Ag2Sb (C2/c)

Ag2Sb was built from Ag2In (C2/c; itself a constructed crystal) by replacing In by Sb.

Method
PBEsol: plane-wave DFT, gave the structure
SevenNet-l3i5: machine-learned potential, relaxed for itself

Computing times, on virtual CPUs of a shared Intel Xeon server
Method | k-points | One run
PBEsol | 9×9×8 | 94 s on 1 CPU
r2SCAN | 9×9×8 | 1.9 min on 1 CPU
HSE06 | 7×7×7 | 93 s on 6 CPUs
HISS | 7×7×7 | 1.7 min on 6 CPUs
SevenNet-l3i5 | n/a | under 1 s on 1 CPU
One run is the wall time to compute the 6-atom cell from scratch, at fixed geometry with those k-points, plus any analysis of its bands, orbitals and charges, which differs between methods.

The cell's proportions changed by 33% as it relaxed. The relaxed crystal lies within 0.1 Å of the higher symmetry Fddd. In a test of crystals so near a higher symmetry, about one in twenty had stopped over 1 meV per atom short of its minimum. The plasma energy is the unscreened one, from the bands' slopes on the Fermi surface, which was sampled on a fine grid of its own, and not on the k-mesh. It is not the plasmon's energy, which is shifted by transitions between bands. Among metals that have been measured, Drude fits to optical data mostly come within 10% of such values for simple and noble metals. They are up to about 40% lower for transition metals and their compounds, and lower still for strongly correlated ones. The mean over directions is a root mean square. The resistivity is only the part that phonons cause in a perfect, ordered crystal, by the Boltzmann equation with harmonic phonons and no thermal expansion. In tests, half of 74 compounds measured 1.1 to 2 times r2SCAN's value, or 1.2 to 2.1 times PBEsol's, in part from their defects. A quarter measured more, carbides often several times as much, and a few about a third less than was computed. The mean over directions is the inverse of the mean conductivity, and is near a polycrystal's value.

Structure
{"space_group": "C2/c (No. 15)", "abc_angstrom": [9.214, 4.982, 6.878], "angles": [90, 131.6, 90], "sites": [["Ag", "8f", 0.1675, 0.1239, 0.2501], ["Sb", "4e", 0, 0.6238, 0.25]]}

Properties
Formation energy (eV/atom): PBEsol gives 0.076, SevenNet-l3i5 gives 0.060
Volume per atom (Å³): PBEsol gives 19.67, SevenNet-l3i5 gives 21.11
Resistivity from phonons at 300 K (mean over directions), in μΩ cm: PBEsol gives 43.4
Drude plasma energy (mean over directions), in eV: PBEsol gives 5.48

It has no band gap in PBEsol. It has none in HSE06 or HISS either.

Stability
At 0 K, PBEsol finds no imaginary vibration in a supercell of 48 atoms. In PBEsol it is unstable against its elements.